Relaxed structures: I41/a SrWO4(001) on Cm AlGa3N4(010) [wurtzite (11-20)]

2 cells of SrWO4(001) on 1 of AlGa3N4(010), with [100] along [001]; the film is strained by +1.3% and −5.0% in the plane and +2.0% along its normal. The learned potential PET-MAD placed the film on the substrate, for up to three pairs of terminations. DFT then relaxed up to 6 Å on each side of the interface, with the rest of the substrate held and the rest of the film rigid, and the same atoms of each slab alone.

The strained slab of I41/a SrWO4(001) alone (56 O, 14 Sr and 14 W atoms), relaxed in r2SCAN+rVV10:
84
Lattice="5.4754 0 0 0.0009 10.2742 0 0 0 33.6" pbc="T T F"
O 1.466 0.754 6.817
O 3.855 4.26 6.816
O 1.465 5.89 6.817
O 3.857 9.399 6.816
Sr 5.403 2.512 7.786
W 2.663 5.078 7.828
Sr 5.404 7.649 7.786
W 2.664 10.216 7.828
O 3.521 1.208 8.775
O 1.807 3.817 8.784
O 3.522 6.345 8.774
O 1.808 8.954 8.783
O 0.725 1.187 9.793
O 4.605 3.836 9.79
O 0.725 6.324 9.793
O 4.606 8.973 9.79
Sr 2.667 2.509 10.784
W 5.404 5.078 10.791
Sr 2.667 7.646 10.783
W 5.405 10.215 10.791
O 4.131 0.695 11.784
O 1.199 4.319 11.786
O 4.132 5.833 11.784
O 1.2 9.457 11.786
O 1.224 1.771 12.794
O 4.109 3.243 12.794
O 1.224 6.908 12.794
O 4.109 8.38 12.794
W 5.405 2.508 13.781
Sr 2.667 5.075 13.81
W 5.405 7.645 13.781
Sr 2.667 10.212 13.81
O 4.623 1.282 14.806
O 0.714 3.728 14.811
O 4.624 6.419 14.806
O 0.714 8.865 14.811
O 1.885 1.281 15.824
O 3.453 3.727 15.82
O 1.885 6.418 15.824
O 3.454 8.864 15.82
W 2.666 2.507 16.849
Sr 5.405 5.076 16.821
W 2.667 7.644 16.849
Sr 5.405 10.213 16.821
O 3.959 1.769 17.839
O 1.371 3.243 17.835
O 3.959 6.907 17.839
O 1.371 8.38 17.835
O 1.371 0.674 18.834
O 3.961 4.34 18.834
O 1.371 5.811 18.834
O 3.962 9.477 18.834
Sr 5.404 2.506 19.85
W 2.667 5.076 19.821
Sr 5.404 7.644 19.85
W 2.668 10.213 19.821
O 1.886 3.85 20.846
O 1.886 8.987 20.846
O 3.451 1.159 20.851
O 3.452 6.296 20.851
O 0.707 1.168 21.894
O 4.628 3.846 21.891
O 0.708 6.305 21.894
O 4.629 8.983 21.891
Sr 2.667 2.507 22.866
W 5.405 5.075 22.915
Sr 2.668 7.644 22.866
W 5.405 10.213 22.915
O 4.127 0.745 23.871
O 1.208 4.273 23.87
O 4.128 5.882 23.871
O 1.208 9.41 23.87
O 1.235 1.659 24.869
O 4.107 3.36 24.856
O 1.236 6.797 24.869
O 4.108 8.497 24.856
W 5.406 2.511 25.782
W 5.407 7.649 25.782
Sr 2.67 5.075 25.865
Sr 2.67 10.213 25.865
O 4.554 1.351 26.8
O 0.774 3.679 26.8
O 4.555 6.488 26.8
O 0.774 8.816 26.8
